Relaxed surfaces of Hf2Nb3Si4 (P41212)

Miller indices refer to the conventional cell with roughly a = 6.8 Å, c = 12.6 Å. A slab's termination, or an adsorbate's site, needn't be the most stable one. Unless it was free, the lattice is the bulk crystal's, which may come from another functional.

A (110) slab with Hf16Nb2Si16 beyond the crystal's formula (Hf32Nb26Si48), relaxed in r2SCAN:
106
Lattice="9.678 0 0 0 12.6104 0 0 0 28.8109" pbc="T T F"
Si 3.08 1.14 7.458
Si 6.598 11.471 7.458
Hf 5.561 1.423 7.834
Hf 4.117 11.188 7.834
Hf 0.598 1.699 7.858
Hf 9.08 10.912 7.858
Si 7.984 0.679 8.337
Si 1.694 11.932 8.337
Si 5.971 3.999 8.566
Si 0.49 4.262 8.62
Si 9.188 8.349 8.62
Si 3.707 8.612 8.566
Hf 3.21 3.56 8.938
Nb 4.839 6.305 8.941
Hf 6.468 9.051 8.938
Hf 8.009 5.878 9.006
Hf 1.669 6.733 9.006
Hf 8.042 2.812 10.226
Hf 1.636 9.798 10.226
Nb 0 0 10.316
Hf 3.2 0.428 10.343
Si 5.225 2.25 10.294
Si 1.192 2.398 10.307
Si 8.486 10.213 10.307
Si 4.453 10.361 10.294
Hf 6.478 12.183 10.343
Si 3.182 5.516 10.798
Si 6.496 7.095 10.798
Nb 5.555 4.701 11.221
Nb 4.123 7.91 11.221
Nb 0.753 4.775 11.275
Nb 8.925 7.836 11.275
Si 8.006 5.352 11.672
Si 1.672 7.258 11.672
Nb 3.189 3.15 11.996
Nb 6.489 9.46 11.996
Si 8.005 0.946 12.26
Si 1.673 11.664 12.26
Nb 0.749 1.544 12.694
Nb 5.552 1.599 12.734
Nb 4.126 11.012 12.734
Nb 8.929 11.067 12.694
Si 3.171 0.792 13.201
Si 6.507 11.819 13.201
Hf 3.183 5.911 13.646
Nb 0 6.305 13.644
Hf 6.495 6.699 13.646
Hf 8.042 3.54 13.65
Si 1.22 3.946 13.652
Si 5.191 4.081 13.653
Si 4.487 8.529 13.653
Si 8.458 8.665 13.652
Hf 1.636 9.07 13.65
Nb 4.839 0 15.167
Hf 8.022 0.394 15.165
Si 0.352 2.224 15.158
Si 6.059 2.36 15.159
Hf 3.203 2.765 15.161
Hf 6.475 9.846 15.161
Si 3.619 10.251 15.159
Si 9.326 10.386 15.158
Hf 1.656 12.217 15.165
Si 8.01 5.514 15.61
Si 1.668 7.097 15.61
Nb 0.713 4.706 16.077
Nb 5.588 4.761 16.117
Nb 4.09 7.849 16.117
Nb 8.965 7.904 16.077
Si 3.166 5.359 16.551
Si 6.512 7.251 16.551
Nb 8.028 3.155 16.815
Nb 1.65 9.455 16.815
Si 3.167 0.953 17.139
Si 6.511 11.657 17.139
Nb 5.592 1.531 17.536
Nb 4.086 11.08 17.536
Nb 0.716 1.605 17.59
Nb 8.962 11.006 17.59
Si 8.021 0.79 18.013
Si 1.657 11.821 18.013
Si 6.031 3.907 18.504
Si 0.386 4.055 18.517
Hf 8.039 5.878 18.468
Nb 4.839 6.305 18.495
Hf 1.639 6.733 18.468
Si 9.292 8.555 18.517
Si 3.647 8.703 18.504
Hf 3.203 3.493 18.585
Hf 6.475 9.117 18.585
Hf 3.17 0.428 19.804
Hf 6.509 12.183 19.804
Nb 0 0 19.87
Hf 8.049 2.745 19.873
Hf 1.629 9.865 19.873
Si 5.329 2.044 20.191
Si 1.132 2.307 20.245
Si 8.546 10.304 20.245
Si 4.349 10.567 20.191
Si 3.145 5.627 20.474
Si 6.533 6.984 20.474
Hf 5.437 4.606 20.953
Hf 0.722 4.883 20.976
Hf 8.956 7.728 20.976
Hf 4.241 8.004 20.953
Si 7.919 5.165 21.353
Si 1.759 7.445 21.353
